Ca2LaRuO6 (C2/m)

This crystal was built from Sr2ScRuO6 (C2/m; itself a constructed crystal) by replacing Sr by Ca, then replacing Sc by La.

We optimised the atoms and lattice with plane-wave HSE06 in VASP, keeping the symmetry. For comparison we relaxed it with r2SCAN (VASP) and the machine-learned potential SevenNet-0.

Computing times, on virtual CPUs of a shared Intel Xeon server
Method | k-points | One run
HSE06 (VASP) | 2×2×2 | 5.7 min on 8 CPUs
r2SCAN (VASP) | 7×7×7 | 3.7 min on 12 CPUs
SevenNet-0 | n/a | under 1 s on 1 CPU
One run is the wall time to compute the 10-atom cell from scratch, at fixed geometry with those k-points, plus any analysis of its bands, orbitals and charges, which differs between methods. Semilocal runs correct the energies, forces and stresses of HSE06 (VASP) for a coarse k-mesh, and a single run's time leaves them out.

A machine-learned potential finds that this structure, once disturbed, distorts and gains at least 29 meV per atom. The HSE06 k-mesh is coarse, which can put its gap about 0.1 eV off. The spins were started parallel, and another order may lie lower.

The crystal is monoclinic (C2/m). Its primitive cell in extended XYZ format, in Å:
10
Lattice="4.8992 -2.9111 0.1002 4.8992 2.9111 0.1002 -3.2131 0 4.7804" pbc="T T T"
O 2.293 0 0.795
O 4.292 0 4.186
O 4.495 -1.359 1.798
O 2.091 1.359 3.183
O 2.091 -1.359 3.183
O 4.495 1.359 1.798
La 0 0 0
Ca 0.128 0 3.446
Ca 6.457 0 1.535
Ru 3.293 0 2.49

Property | HSE06 | r2SCAN | SevenNet-0
Band gap (eV) | 2.21 | 0.96 | n/a
Formation energy (eV/atom) | −2.475 | −2.647 | −2.388
Spin moment per atom (μB) | 0.30 | 0.30 | n/a
Volume per atom (Å³) | 13.82 | 13.93 | 14.22
Bulk modulus (GPa) | n/a | n/a | 119

In HSE06 the conduction edge is mainly Ru d. PBEsol in the program VASP disagrees on the band gap, giving 0.10 eV. PBEsol+DMFT in the program w2dynamics has no result, as its self-consistent loop didn't settle.

At 0 K, SevenNet-0 finds it unstable, with imaginary vibration in a supercell of 80 atoms (down to 100i cm⁻¹).